Relaxed crystal structures

Sr3Nb2O8 (R-3m), relaxed in r2SCAN+rVV10:
{"group": "R-3m", "cell": {"a": 5.879, "c": 20.112}, "sites": [["Sr", "3a", 0, 0, 0], ["Sr", "6c", 0, 0, 0.195], ["Nb", "6c", 0, 0, 0.4041], ["O", "6c", 0, 0, 0.3131], ["O", "18h", 0.162, 0.838, 0.1012]]}

Ba3H2Si2O6 (R-3m), relaxed in r2SCAN+rVV10:
{"group": "R-3m", "cell": {"a": 5.73, "c": 20.651}, "sites": [["Ba", "3a", 0, 0, 0], ["Ba", "6c", 0, 0, 0.2008], ["Si", "6c", 0, 0, 0.4123], ["H", "6c", 0, 0, 0.3366], ["O", "18h", 0.1762, 0.8238, 0.0986]]}

Ba3Ge2H2O6 (R-3m), relaxed in r2SCAN+rVV10:
{"group": "R-3m", "cell": {"a": 5.89, "c": 20.696}, "sites": [["Ba", "3a", 0, 0, 0], ["Ba", "6c", 0, 0, 0.1982], ["Ge", "6c", 0, 0, 0.4102], ["H", "6c", 0, 0, 0.3325], ["O", "18h", 0.169, 0.831, 0.0992]]}

Ba3H2Si2O6 (Pmn21), relaxed in r2SCAN+rVV10:
{"group": "Pmn2_1", "cell": {"a": 5.904, "b": 6.82, "c": 11.091}, "sites": [["Ba", "2a", 0, 0.5091, 0.41], ["Ba", "2a", 0, 0.9125, 0.0537], ["Ba", "2a", 0, 0.6798, 0.7252], ["Si", "2a", 0, 1.0153, 0.3956], ["Si", "2a", 0, 0.4489, 0.0602], ["H", "2a", 0, 0.8645, 0.2939], ["H", "2a", 0, 0.2586, 0.1343], ["O", "2a", 0, -0.1145, 0.5179], ["O", "2a", 0, 0.4107, 0.9172], ["O", "4b", 0.222, 0.1513, 0.378], ["O", "4b", 0.2264, 0.5601, 0.1055]]}

Ba3H2Si2O6 (P-3m1), relaxed in r2SCAN+rVV10:
{"group": "P-3m1", "cell": {"a": 5.739, "c": 7.303}, "sites": [["Ba", "1a", 0, 0, 0], ["Ba", "2d", "1/3", "2/3", 0.6388], ["Si", "2d", "1/3", "2/3", 0.2053], ["H", "2d", "1/3", "2/3", -0.006], ["O", "6i", 0.18, 0.82, 0.2741]]}

Ba3H2Si2O6 (P3), relaxed in r2SCAN+rVV10:
{"group": "P3", "cell": {"a": 10.21, "c": 7.556}, "sites": [["Ba", "1b", "1/3", "2/3", 0], ["Ba", "1b", "1/3", "2/3", 0.5206], ["Ba", "1c", "2/3", "1/3", 0.1342], ["Ba", "3d", 0.2584, 1.0076, 0.3226], ["Ba", "3d", 0.7343, 0.0094, 0.7787], ["Si", "3d", 0.3821, 0.3722, 0.2842], ["Si", "3d", 0.6181, 0.6418, 0.8187], ["H", "3d", 0.3349, 0.491, 0.2445], ["H", "3d", 0.6452, 0.5101, 0.8563], ["O", "3d", 0.5538, 0.4676, 0.3502], ["O", "3d", 0.4463, 0.565, 0.7401], ["O", "3d", 0.368, 0.2728, 0.1108], ["O", "3d", 0.2553, 0.2655, 0.4276], ["O", "3d", 0.6276, 0.7324, 0.9985], ["O", "3d", 0.7493, 0.7539, 0.683]]}
